Relaxed structures from a DFT study of Cu on Si's site in SiC (P63mc)

They can include metastable forms and reference structures, such as a clean host or a free molecule. Learned potentials proposed many of the starting structures, and made any amorphous part.

A periodic cell (C80CuSi79, charge -3), relaxed in HSE06:
160
Lattice="-6.1558 10.6622 0 7.6948 -2.6655 -10.0772 -12.3116 -5.3311 0" pbc="T T T"
Si -7.694 -2.666 -10.075
Si -6.152 0.004 -10.076
C -6.158 -5.331 -8.189
C -3.082 -5.336 -8.195
C -7.695 -2.664 -8.19
C -4.615 -2.666 -8.191
C -1.535 -2.665 -8.197
C 4.616 -2.665 -8.188
C 1.54 -2.646 -8.166
C -9.233 -0.002 -8.189
C -6.154 0.002 -8.191
C -3.078 0 -8.19
C 0.001 0.002 -8.187
C 3.077 0 -8.193
C -10.774 2.665 -8.188
C -7.701 2.665 -8.195
C -4.614 2.67 -8.197
C -1.537 2.666 -8.186
C 1.536 2.667 -8.195
C -6.174 5.32 -8.168
C -3.059 5.322 -8.165
C 0.003 5.329 -8.186
Si -4.617 -6.217 -7.555
Si -3.069 -3.558 -7.561
Si 0.006 -3.558 -7.56
Si -1.538 -0.892 -7.558
Si 4.614 -0.888 -7.557
Si -9.231 1.776 -7.555
Si -6.155 1.787 -7.561
Si -3.081 1.779 -7.558
Si -0.002 1.776 -7.557
Si 3.073 1.774 -7.559
Si -4.617 4.45 -7.56
Si 1.541 4.441 -7.555
Si -3.084 7.105 -7.559
Si -0.003 7.108 -7.558
Si -6.155 -3.551 -7.544
Si -7.69 -0.888 -7.543
Si -4.617 -0.889 -7.545
Si 1.539 -0.888 -7.548
Si -7.697 4.441 -7.548
Si -1.538 4.442 -7.548
C -7.696 -6.217 -5.662
C -9.245 -3.559 -5.688
C -6.156 -3.553 -5.665
C -3.067 -3.56 -5.689
C -10.771 -0.89 -5.662
C -7.694 -0.888 -5.664
C -4.617 -0.888 -5.666
C -1.54 -0.89 -5.663
C 1.537 -0.884 -5.653
C -12.311 1.776 -5.661
C -9.234 1.775 -5.662
C -6.156 1.79 -5.689
C -3.08 1.778 -5.663
C -0.004 1.777 -5.662
C -10.775 4.443 -5.662
C -7.702 4.438 -5.655
C -4.614 4.445 -5.659
C -1.532 4.44 -5.651
C -6.154 7.108 -5.66
C -3.074 7.111 -5.657
Si -9.235 -5.322 -5.029
Si -6.156 -5.317 -5.029
Si -10.768 -2.671 -5.032
Si -7.695 -2.665 -4.995
Si -4.615 -2.665 -4.996
Si -1.544 -2.671 -5.033
Si -12.306 -0.003 -5.033
Si -9.221 -0.007 -5.028
Si -6.154 0.002 -4.996
Si -3.089 -0.007 -5.03
Si -0.004 -0.001 -5.034
Si -13.849 2.671 -5.036
Si -10.768 2.668 -5.035
Si -7.689 2.661 -5.029
Si -4.625 2.664 -5.033
Si -1.543 2.661 -5.033
Si -9.234 5.339 -5.029
Si -6.159 5.329 -5.039
Si -3.077 5.332 -5.038
Si -4.618 7.997 -5.037
C -7.829 -2.743 -3.202
C -4.486 -2.737 -3.202
C -6.153 0.149 -3.202
C -9.243 -5.358 -3.144
C -10.803 -2.661 -3.146
C -12.311 0.002 -3.145
C -9.234 -0.002 -3.149
C -3.078 0 -3.15
C -0.003 0 -3.146
C -13.844 2.668 -3.147
C -10.774 2.664 -3.147
C -7.71 2.675 -3.143
C -4.602 2.688 -3.145
C -1.549 2.666 -3.145
C -12.311 5.333 -3.149
C -9.232 5.314 -3.143
C -6.156 5.329 -3.148
C -3.07 5.34 -3.146
C -7.667 8.002 -3.146
C -4.61 7.988 -3.146
Si -10.769 -4.44 -2.527
Si -7.697 -4.405 -2.532
Si -12.319 -1.782 -2.521
Si -9.204 -1.799 -2.533
Cu -6.158 -1.778 -2.521
Si -3.109 -1.797 -2.533
Si -13.845 0.895 -2.519
Si -10.758 0.884 -2.521
Si -7.657 0.868 -2.533
Si -4.651 0.871 -2.534
Si -1.553 0.881 -2.521
Si -6.16 3.544 -2.527
Si -15.39 3.551 -2.521
Si -12.306 3.57 -2.522
Si -9.227 3.558 -2.523
Si -3.083 3.56 -2.521
Si -7.703 6.223 -2.527
Si -4.619 6.216 -2.522
Si -10.77 6.263 -2.533
Si -6.15 8.881 -2.523
C -10.774 -4.444 -0.628
C -12.315 -1.777 -0.623
C -9.235 -1.78 -0.626
C -13.849 0.89 -0.624
C -10.771 0.888 -0.624
C -7.69 0.889 -0.626
C -4.619 0.889 -0.626
C -1.541 0.888 -0.622
C -15.389 3.552 -0.623
C -12.31 3.556 -0.624
C -9.233 3.555 -0.621
C -6.157 3.553 -0.625
C -3.079 3.556 -0.623
C -13.853 6.221 -0.626
C -10.77 6.223 -0.626
C -7.696 6.22 -0.626
C -4.618 6.218 -0.624
C -9.233 8.883 -0.624
C -6.153 8.884 -0.622
C -6.156 -1.777 -0.465
Si -10.762 -2.663 -0.008
Si -7.663 -2.647 -0.008
Si -12.307 0 0
Si -9.218 -0.007 -0.014
Si -6.156 -0.038 -0.007
Si -3.091 -0.008 -0.012
Si 0 0.001 -0.004
Si -16.927 2.666 0
Si -10.771 2.667 -0.003
Si -7.694 2.653 -0.006
Si -4.621 2.652 -0.008
Si -1.54 2.664 -0.001
Si -15.382 5.34 -0.008
Si -12.31 5.349 -0.014
Si -9.244 5.338 -0.006
Si -6.162 5.329 -0.006
Si -10.805 8.016 -0.007
Si -7.706 8 -0.006

A periodic cell (C80CuSi79, charge -2, net moment 1 μB), relaxed in HSE06:
160
Lattice="-6.1558 10.6622 0 7.6948 -2.6655 -10.0772 -12.3116 -5.3311 0" pbc="T T T"
Si 0.021 -5.318 -10.073
Si 1.542 -2.702 -10.074
Si -3.101 5.349 -10.07
C -6.158 -5.329 -8.188
C -3.082 -5.335 -8.192
C -7.696 -2.665 -8.192
C -4.616 -2.666 -8.192
C -1.535 -2.666 -8.196
C 1.54 -2.651 -8.167
C 4.617 -2.665 -8.187
C -9.234 -0.002 -8.19
C -6.155 0.002 -8.193
C -3.076 0.001 -8.193
C 0.001 0 -8.19
C 3.077 -0.002 -8.194
C -10.774 2.665 -8.188
C -7.701 2.665 -8.193
C -4.615 2.67 -8.196
C -1.538 2.666 -8.189
C 1.535 2.666 -8.196
C -6.175 5.32 -8.164
C -3.06 5.323 -8.163
C 0.003 5.33 -8.186
Si -4.619 -6.217 -7.555
Si -3.072 -3.557 -7.563
Si 0.004 -3.559 -7.557
Si -7.693 -0.889 -7.551
Si -4.615 -0.887 -7.557
Si -1.538 -0.892 -7.56
Si 4.614 -0.888 -7.557
Si -9.233 1.776 -7.557
Si -6.155 1.785 -7.565
Si -3.08 1.78 -7.56
Si -0.002 1.775 -7.56
Si 3.073 1.773 -7.563
Si -4.617 4.448 -7.557
Si 1.54 4.441 -7.557
Si -3.081 7.106 -7.555
Si -0.002 7.108 -7.557
Si -6.156 -3.55 -7.548
Si 1.539 -0.889 -7.55
Si -7.7 4.44 -7.548
Si -1.536 4.441 -7.547
C -7.696 -6.216 -5.661
C -9.247 -3.559 -5.688
C -3.069 -3.558 -5.684
C -6.157 -3.547 -5.662
C -10.772 -0.89 -5.663
C -7.695 -0.888 -5.668
C -4.612 -0.885 -5.675
C -1.539 -0.889 -5.665
C 1.537 -0.886 -5.656
C -12.311 1.777 -5.661
C -9.235 1.775 -5.663
C -6.156 1.788 -5.686
C -3.079 1.778 -5.665
C -0.005 1.776 -5.665
C -10.776 4.445 -5.661
C -7.702 4.438 -5.654
C -4.615 4.444 -5.658
C -1.532 4.44 -5.652
C -6.154 7.107 -5.659
C -3.074 7.11 -5.656
Si -9.237 -5.324 -5.034
Si -6.157 -5.316 -5.031
Si -7.706 -2.666 -5.008
Si -4.61 -2.658 -5.02
Si -1.54 -2.669 -5.036
Si -12.307 -0.001 -5.034
Si -9.225 -0.006 -5.033
Si -6.151 0.002 -5.031
Si -3.082 -0.003 -5.037
Si -0.003 -0.001 -5.036
Si -13.849 2.671 -5.036
Si -10.771 2.669 -5.037
Si -7.691 2.661 -5.036
Si -4.622 2.665 -5.037
Si -1.542 2.663 -5.035
Si 1.539 2.66 -5.036
Si -9.235 5.338 -5.035
Si -6.159 5.329 -5.039
Si -3.076 5.332 -5.038
Si -4.617 7.997 -5.037
C -7.83 -2.726 -3.198
C -4.5 -2.692 -3.199
C -3.069 0.003 -3.152
C -6.136 0.099 -3.211
C -9.245 -5.352 -3.147
C -10.808 -2.663 -3.149
C -12.311 0.003 -3.147
C -9.236 -0.005 -3.15
C -0.002 -0.001 -3.148
C -13.844 2.671 -3.148
C -10.773 2.668 -3.149
C -7.7 2.665 -3.148
C -4.607 2.678 -3.148
C -1.549 2.667 -3.147
C -12.314 5.344 -3.147
C -9.232 5.327 -3.147
C -6.156 5.328 -3.149
C -3.072 5.337 -3.147
C -7.667 8.001 -3.147
C -4.61 7.99 -3.147
Si -10.774 -4.44 -2.525
Si -7.711 -4.41 -2.528
Si -12.322 -1.779 -2.52
Si -9.229 -1.8 -2.529
Cu -6.159 -1.782 -2.52
Si -3.081 -1.784 -2.527
Si -13.846 0.895 -2.519
Si -10.763 0.887 -2.521
Si -7.67 0.864 -2.53
Si -4.627 0.875 -2.531
Si -1.544 0.887 -2.52
Si -6.156 3.546 -2.524
Si -15.39 3.552 -2.521
Si -12.308 3.572 -2.521
Si -9.229 3.557 -2.522
Si -3.082 3.558 -2.52
Si -7.697 6.225 -2.524
Si -4.618 6.217 -2.521
Si -10.771 6.26 -2.526
Si -6.147 8.883 -2.521
C -10.776 -4.443 -0.627
C -12.316 -1.777 -0.624
C -9.238 -1.781 -0.624
C -13.85 0.89 -0.625
C -10.771 0.889 -0.625
C -7.688 0.882 -0.628
C -4.618 0.884 -0.628
C -1.539 0.889 -0.622
C -15.39 3.553 -0.624
C -12.31 3.558 -0.625
C -9.231 3.555 -0.625
C -6.156 3.552 -0.626
C -3.08 3.555 -0.624
C -13.856 6.221 -0.624
C -10.77 6.227 -0.624
C -7.695 6.221 -0.626
C -4.618 6.218 -0.625
C -9.231 8.885 -0.622
C -6.153 8.885 -0.622
C -6.157 -1.787 -0.47
Si -10.767 -2.664 -0.005
Si -12.309 0 -0.002
Si -9.223 -0.008 -0.012
Si -3.086 -0.005 -0.007
Si 0 0.001 -0.002
Si -13.848 2.67 -0.002
Si -10.771 2.667 -0.005
Si -7.693 2.653 -0.007
Si -4.62 2.653 -0.007
Si -1.541 2.666 0
Si -15.386 5.338 -0.006
Si -12.312 5.346 -0.012
Si -9.24 5.337 -0.006
Si -6.16 5.329 -0.005
Si -3.077 5.33 0
Si -7.702 8 -0.003
Si -4.616 7.997 -0.001

A periodic cell (C80CuSi79, charge -1, net moment 2 μB), relaxed in HSE06:
160
Lattice="-6.1558 10.6622 0 7.6948 -2.6655 -10.0772 -12.3116 -5.3311 0" pbc="T T T"
Si -4.597 2.677 -10.059
Si -1.558 2.677 -10.058
Si -3.077 5.308 -10.059
C -6.156 -5.331 -8.195
C -3.076 -5.332 -8.195
C -7.695 -2.665 -8.192
C -4.616 -2.663 -8.195
C -1.537 -2.664 -8.192
C 1.54 -2.664 -8.186
C 4.616 -2.666 -8.191
C -9.235 0 -8.188
C -6.16 0.001 -8.192
C -3.075 0.003 -8.192
C 0.001 0 -8.186
C 3.076 0.001 -8.193
C -10.774 2.664 -8.192
C -7.697 2.662 -8.192
C -4.633 2.657 -8.161
C -1.523 2.657 -8.159
C 1.541 2.665 -8.186
C -6.152 5.332 -8.192
C -3.077 5.348 -8.16
C -0.001 5.331 -8.186
Si -4.616 -6.22 -7.563
Si -6.155 -3.553 -7.563
Si -3.076 -3.553 -7.563
Si 0.001 -3.555 -7.558
Si -7.694 -0.889 -7.559
Si -4.616 -0.881 -7.566
Si -1.54 -0.887 -7.558
Si 1.538 -0.889 -7.558
Si 4.614 -0.891 -7.566
Si -9.234 1.778 -7.558
Si -3.078 1.781 -7.552
Si 3.079 1.777 -7.559
Si -7.689 4.44 -7.566
Si -4.614 4.441 -7.552
Si -1.542 4.441 -7.551
Si 1.537 4.442 -7.557
Si -0.002 7.108 -7.558
Si -6.16 1.775 -7.547
Si 0.003 1.775 -7.545
Si -3.078 7.112 -7.546
C -7.702 -6.223 -5.683
C -9.232 -3.554 -5.663
C -6.156 -3.552 -5.676
C -3.076 -3.553 -5.676
C -10.772 -0.889 -5.661
C -7.695 -0.89 -5.663
C -4.617 -0.879 -5.683
C -1.539 -0.888 -5.662
C 1.538 -0.888 -5.662
C -12.312 1.779 -5.662
C -9.235 1.777 -5.663
C -6.162 1.773 -5.654
C -3.077 1.777 -5.655
C 0.006 1.774 -5.651
C -10.772 4.441 -5.676
C -7.687 4.438 -5.682
C -4.617 4.443 -5.655
C -1.537 4.444 -5.654
C -6.156 7.108 -5.663
C -3.078 7.114 -5.652
Si -4.616 -2.664 -5.05
Si -6.155 -5.33 -5.05
Si -10.769 -2.667 -5.035
Si -7.689 -2.669 -5.039
Si -1.543 -2.668 -5.039
Si -12.311 0.002 -5.037
Si -9.232 0.001 -5.038
Si -6.154 -0.003 -5.037
Si -3.081 -0.002 -5.038
Si 0 -0.002 -5.035
Si 3.081 -0.002 -5.04
Si -13.85 2.672 -5.037
Si -10.773 2.672 -5.038
Si -7.697 2.669 -5.037
Si -4.619 2.664 -5.037
Si -1.537 2.665 -5.036
Si -9.233 5.332 -5.05
Si -6.159 5.329 -5.038
Si -3.078 5.333 -5.036
Si -4.618 7.998 -5.036
C -9.241 -5.33 -3.151
C -7.695 -2.665 -3.15
C -4.616 -2.57 -3.215
C -10.772 2.666 -3.15
C -12.395 5.283 -3.214
C -9.15 5.284 -3.213
C -10.771 -2.665 -3.147
C -12.309 0.001 -3.148
C -9.233 0 -3.149
C -6.159 0.002 -3.148
C -3.074 0.005 -3.148
C -0.002 -0.001 -3.147
C -13.852 2.66 -3.148
C -7.694 2.662 -3.148
C -4.618 2.665 -3.147
C -1.537 2.668 -3.147
C -6.149 5.332 -3.148
C -3.076 5.33 -3.147
C -7.694 7.997 -3.15
C -4.618 7.997 -3.147
Si -10.774 -4.444 -2.519
Si -7.684 -4.444 -2.519
Si -12.309 -1.775 -2.519
Si -9.229 -1.778 -2.519
Si -6.148 -1.788 -2.518
Si -3.085 -1.787 -2.519
Si -13.85 0.888 -2.519
Si -10.77 0.893 -2.519
Si -7.693 0.889 -2.518
Si -4.618 0.885 -2.52
Si -1.54 0.889 -2.519
Si -15.388 3.555 -2.521
Si -12.306 3.565 -2.518
Si -9.239 3.566 -2.518
Si -6.159 3.556 -2.52
Si -3.079 3.553 -2.519
Cu -10.773 6.221 -2.464
Si -7.706 6.219 -2.518
Si -4.616 6.22 -2.518
Si -6.16 8.883 -2.517
C -10.773 -4.444 -0.625
C -12.311 -1.776 -0.626
C -9.231 -1.777 -0.625
C -6.151 -1.779 -0.622
C -13.851 0.889 -0.625
C -10.771 0.891 -0.625
C -7.693 0.89 -0.623
C -4.617 0.888 -0.624
C -1.54 0.888 -0.624
C -15.391 3.554 -0.626
C -12.311 3.559 -0.622
C -9.233 3.56 -0.622
C -6.157 3.555 -0.624
C -3.079 3.554 -0.625
C -13.847 6.217 -0.622
C -7.699 6.218 -0.62
C -4.618 6.219 -0.623
C -9.237 8.881 -0.622
C -6.158 8.883 -0.623
C -10.772 6.219 -0.468
Si -10.77 -2.666 -0.004
Si -7.686 -2.669 -0.005
Si -12.31 0.003 -0.004
Si -9.231 0.001 -0.003
Si -6.154 -0.006 -0.002
Si -3.08 -0.008 -0.003
Si 0 -0.002 -0.002
Si -13.847 2.671 -0.004
Si -10.771 2.675 -0.004
Si -7.699 2.67 -0.001
Si -4.62 2.665 -0.004
Si -1.539 2.665 -0.004
Si -15.383 5.331 -0.004
Si -6.163 5.333 -0.001
Si -3.078 5.332 -0.003
Si -7.702 7.992 -0.002
Si -4.618 7.997 -0.001

A periodic cell (C80CuSi79, net moment 3 μB), relaxed in HSE06:
160
Lattice="-6.1558 10.6622 0 7.6948 -2.6655 -10.0772 -12.3116 -5.3311 0" pbc="T T T"
Si -1.527 2.659 -10.076
Si 0.001 5.331 -10.075
C -6.156 -5.331 -8.191
C -3.077 -5.331 -8.191
C -7.695 -2.666 -8.19
C -4.616 -2.665 -8.191
C -1.538 -2.665 -8.189
C 1.539 -2.664 -8.187
C 4.617 -2.665 -8.19
C -9.234 0 -8.188
C -6.159 -0.001 -8.19
C -3.077 0.001 -8.19
C 0.001 0 -8.187
C 3.077 0.001 -8.191
C -10.773 2.665 -8.189
C -7.697 2.663 -8.19
C -4.622 2.662 -8.182
C -1.533 2.663 -8.181
C 1.541 2.665 -8.187
C -6.155 5.332 -8.19
C -3.077 5.337 -8.181
C 0.001 5.331 -8.187
Si -4.617 -6.22 -7.561
Si -6.156 -3.553 -7.561
Si -3.077 -3.553 -7.561
Si 0 -3.554 -7.557
Si -7.695 -0.89 -7.557
Si -4.617 -0.886 -7.564
Si -1.539 -0.888 -7.557
Si 1.539 -0.888 -7.557
Si 4.615 -0.889 -7.564
Si -9.235 1.777 -7.557
Si -6.16 1.774 -7.555
Si -3.078 1.777 -7.558
Si 0.004 1.775 -7.554
Si 3.079 1.777 -7.557
Si -7.693 4.441 -7.564
Si -4.617 4.442 -7.558
Si -1.538 4.443 -7.558
Si 1.539 4.442 -7.557
Si -3.078 7.112 -7.554
Si 0 7.109 -7.557
C -7.701 -6.223 -5.672
C -9.233 -3.554 -5.662
C -6.157 -3.553 -5.668
C -3.077 -3.553 -5.668
C -10.772 -0.889 -5.662
C -7.695 -0.889 -5.662
C -4.617 -0.881 -5.673
C -1.539 -0.889 -5.663
C 1.538 -0.889 -5.662
C -12.312 1.778 -5.662
C -9.235 1.777 -5.662
C -6.158 1.776 -5.662
C -3.077 1.778 -5.663
C 0.002 1.776 -5.66
C -10.773 4.442 -5.668
C -7.688 4.439 -5.673
C -4.616 4.442 -5.663
C -1.538 4.443 -5.662
C -6.156 7.108 -5.663
C -3.079 7.109 -5.661
Si -6.156 -5.331 -5.054
Si -4.616 -2.666 -5.054
Si -9.234 5.332 -5.054
Si -7.694 -2.666 -5.038
Si -1.539 -2.666 -5.039
Si -9.234 0 -5.039
Si -6.156 -0.001 -5.039
Si -3.078 0.001 -5.04
Si -0.001 0 -5.038
Si 3.077 0 -5.039
Si -10.773 2.666 -5.039
Si -7.695 2.665 -5.039
Si -4.617 2.665 -5.04
Si -1.538 2.666 -5.04
Si 1.54 2.665 -5.038
Si -6.155 5.331 -5.04
Si -3.077 5.331 -5.04
Si 0 5.331 -5.039
Si -4.617 7.997 -5.038
Si -1.539 7.997 -5.039
C -9.246 -5.331 -3.15
C -4.616 -2.547 -3.192
C -12.311 -0.001 -3.15
C -6.16 0.007 -3.15
C -3.073 0.01 -3.151
C -7.69 2.659 -3.15
C -4.617 2.665 -3.151
C -1.538 2.668 -3.15
C -12.415 5.271 -3.192
C -9.131 5.273 -3.192
C -6.144 5.331 -3.151
C -3.076 5.328 -3.151
C -10.774 -2.665 -3.149
C -7.699 -2.664 -3.149
C -9.235 -0.001 -3.149
C -0.002 0.001 -3.149
C -13.857 2.655 -3.15
C -10.773 2.662 -3.149
C -7.691 7.999 -3.149
C -4.616 7.997 -3.149
Si -10.779 -4.441 -2.518
Si -7.706 -4.436 -2.513
Si -12.311 -1.776 -2.52
Si -9.236 -1.776 -2.519
Si -6.166 -1.773 -2.513
Si -3.066 -1.771 -2.514
Si -13.851 0.882 -2.519
Si -10.773 0.886 -2.519
Si -7.697 0.887 -2.517
Si -4.617 0.888 -2.519
Si -1.537 0.894 -2.519
Si -12.311 3.541 -2.513
Si -9.235 3.543 -2.513
Si -15.39 3.554 -2.519
Si -6.155 3.554 -2.519
Si -3.078 3.553 -2.52
Cu -10.773 6.219 -2.525
Si -7.683 6.227 -2.513
Si -4.611 6.22 -2.519
Si -6.154 8.887 -2.518
C -10.775 -4.442 -0.624
C -12.311 -1.777 -0.625
C -9.234 -1.777 -0.624
C -6.158 -1.773 -0.623
C -13.851 0.886 -0.625
C -10.772 0.888 -0.624
C -7.695 0.888 -0.623
C -4.617 0.889 -0.624
C -1.538 0.89 -0.624
C -12.314 3.549 -0.623
C -15.39 3.554 -0.625
C -9.232 3.55 -0.623
C -6.156 3.554 -0.624
C -3.078 3.554 -0.625
C -13.856 6.22 -0.623
C -7.689 6.22 -0.622
C -4.615 6.22 -0.624
C -9.23 8.889 -0.623
C -6.155 8.885 -0.623
C -10.773 6.219 -0.508
Si -10.773 -2.665 -0.002
Si -7.695 -2.665 0
Si -12.311 0 -0.002
Si -9.234 0 -0.001
Si -6.156 0.002 0.001
Si -3.077 0.002 -0.001
Si -0.001 0 -0.001
Si -13.853 2.663 -0.001
Si -10.772 2.665 0
Si -7.693 2.664 0.001
Si -4.617 2.666 -0.002
Si -1.539 2.667 -0.002
Si -15.393 5.33 -0.001
Si -12.324 5.324 0.001
Si -6.152 5.331 0
Si -3.078 5.33 -0.001
Si -10.772 8.01 0.001
Si -4.617 7.996 0

A periodic cell (C80CuSi79, charge +1, net moment 2 μB), relaxed in HSE06:
160
Lattice="-6.1558 10.6622 0 7.6948 -2.6655 -10.0772 -12.3116 -5.3311 0" pbc="T T T"
C -6.16 -5.331 -8.189
C -3.09 -5.332 -8.189
C -7.7 -2.665 -8.19
C -4.636 -2.662 -8.191
C 4.634 -2.666 -8.19
C -1.655 -2.627 -8.245
C 1.652 -2.632 -8.244
C -9.231 0.004 -8.19
C -6.158 0.005 -8.188
C -3.085 0.001 -8.192
C 0 -0.003 -8.188
C 3.081 -0.004 -8.19
C -10.77 2.666 -8.189
C -7.691 2.671 -8.19
C -4.619 2.668 -8.19
C -1.536 2.663 -8.188
C 1.539 2.665 -8.189
C -6.154 5.235 -8.23
C -3.065 5.328 -8.189
C 0.005 5.33 -8.189
Si -4.628 -6.223 -7.556
Si -6.168 -3.556 -7.556
Cu -0.001 -3.516 -7.554
Si -7.697 -0.887 -7.557
Si -4.623 -0.888 -7.555
Si 4.619 -0.892 -7.555
Si -9.239 1.778 -7.553
Si -6.156 1.781 -7.552
Si -3.069 1.781 -7.551
Si 0.002 1.779 -7.556
Si 3.074 1.78 -7.555
Si -1.526 4.438 -7.555
Si 1.541 4.442 -7.557
Si 0.01 7.104 -7.555
Si -3.11 -3.565 -7.548
Si -1.534 -0.874 -7.545
Si 1.532 -0.877 -7.545
Si -4.581 4.45 -7.533
Si -7.73 4.451 -7.533
Si -3.047 7.095 -7.547
C -7.695 -6.221 -5.661
C -9.236 -3.555 -5.663
C -6.16 -3.555 -5.663
C -3.089 -3.557 -5.662
C -10.773 -0.89 -5.664
C -7.696 -0.888 -5.664
C -4.618 -0.889 -5.663
C -1.54 -0.89 -5.662
C 1.54 -0.89 -5.66
C -12.308 1.775 -5.662
C -9.235 1.777 -5.663
C -6.156 1.779 -5.662
C -3.076 1.776 -5.662
C -0.001 1.773 -5.663
C -10.775 4.442 -5.662
C -7.7 4.44 -5.654
C -4.611 4.44 -5.655
C -1.537 4.44 -5.662
C -3.067 7.104 -5.661
C -6.156 7.095 -5.545
Si -9.23 -5.329 -5.039
Si -6.158 -5.33 -5.039
Si -7.698 -2.664 -5.043
Si -4.625 -2.665 -5.039
Si -1.564 -2.662 -5.037
Si -9.235 -0.001 -5.042
Si -6.158 0 -5.042
Si -3.081 -0.001 -5.039
Si 0 -0.001 -5.033
Si -13.842 2.666 -5.036
Si -10.773 2.666 -5.038
Si -7.697 2.659 -5.035
Si -4.615 2.66 -5.035
Si -1.537 2.664 -5.036
Si 1.537 2.664 -5.041
Si -9.241 5.33 -5.03
Si -6.156 5.303 -5.022
Si -3.07 5.329 -5.03
Si 0.002 5.329 -5.039
Si -4.592 8.001 -5.036
C -10.776 -2.667 -3.153
C -7.697 -2.663 -3.153
C -4.617 -2.666 -3.152
C -12.314 -0.001 -3.152
C -9.236 0.001 -3.154
C -6.155 0.001 -3.154
C -3.076 -0.002 -3.153
C -10.773 2.668 -3.151
C -4.616 2.665 -3.15
C -9.234 -5.33 -3.149
C 0 -0.002 -3.149
C -13.849 2.667 -3.148
C -7.696 2.665 -3.149
C -1.539 2.664 -3.149
C -12.312 5.333 -3.149
C -9.235 5.33 -3.146
C -6.156 5.323 -3.137
C -3.077 5.33 -3.146
C -7.697 7.995 -3.145
C -4.613 7.996 -3.144
Si -10.774 -4.442 -2.52
Si -7.695 -4.439 -2.528
Si -12.313 -1.777 -2.52
Si -9.24 -1.777 -2.532
Si -6.154 -1.777 -2.532
Si -3.082 -1.776 -2.518
Si -13.85 0.89 -2.518
Si -10.778 0.891 -2.53
Si -7.696 0.888 -2.527
Si -4.613 0.889 -2.528
Si -1.538 0.888 -2.519
Si -6.156 3.545 -2.513
Si -15.384 3.557 -2.517
Si -12.311 3.556 -2.519
Si -9.235 3.553 -2.518
Si -3.077 3.553 -2.517
Si -10.773 6.22 -2.519
Si -7.696 6.217 -2.516
Si -4.615 6.217 -2.516
Si -6.155 8.885 -2.519
C -10.774 -4.44 -0.625
C -12.314 -1.775 -0.624
C -9.241 -1.776 -0.636
C -6.15 -1.777 -0.636
C -13.853 0.892 -0.624
C -10.784 0.895 -0.636
C -7.695 0.888 -0.631
C -4.607 0.892 -0.636
C -1.537 0.889 -0.625
C -15.389 3.559 -0.622
C -12.313 3.559 -0.623
C -9.233 3.553 -0.623
C -6.156 3.551 -0.62
C -3.078 3.555 -0.623
C -13.851 6.22 -0.624
C -10.771 6.221 -0.624
C -7.695 6.219 -0.623
C -4.617 6.221 -0.623
C -9.233 8.885 -0.624
C -6.156 8.885 -0.625
Si -10.779 -2.666 -0.005
Si -7.695 -2.643 -0.041
Si -12.317 0.001 -0.003
Si -9.239 0.002 -0.035
Si -6.153 0 -0.034
Si -3.074 0 -0.003
Si -0.001 -0.001 -0.002
Si -13.851 2.669 0
Si -10.773 2.668 -0.005
Si -7.695 2.664 -0.003
Si -4.616 2.665 -0.003
Si -1.541 2.665 -0.001
Si -15.393 5.337 -0.003
Si -12.308 5.336 -0.003
Si -9.232 5.33 -0.001
Si -6.156 5.33 -0.001
Si -3.08 5.332 -0.001
Si -10.768 7.995 -0.004
Si -7.693 7.996 -0.001
Si -4.617 7.998 -0.001
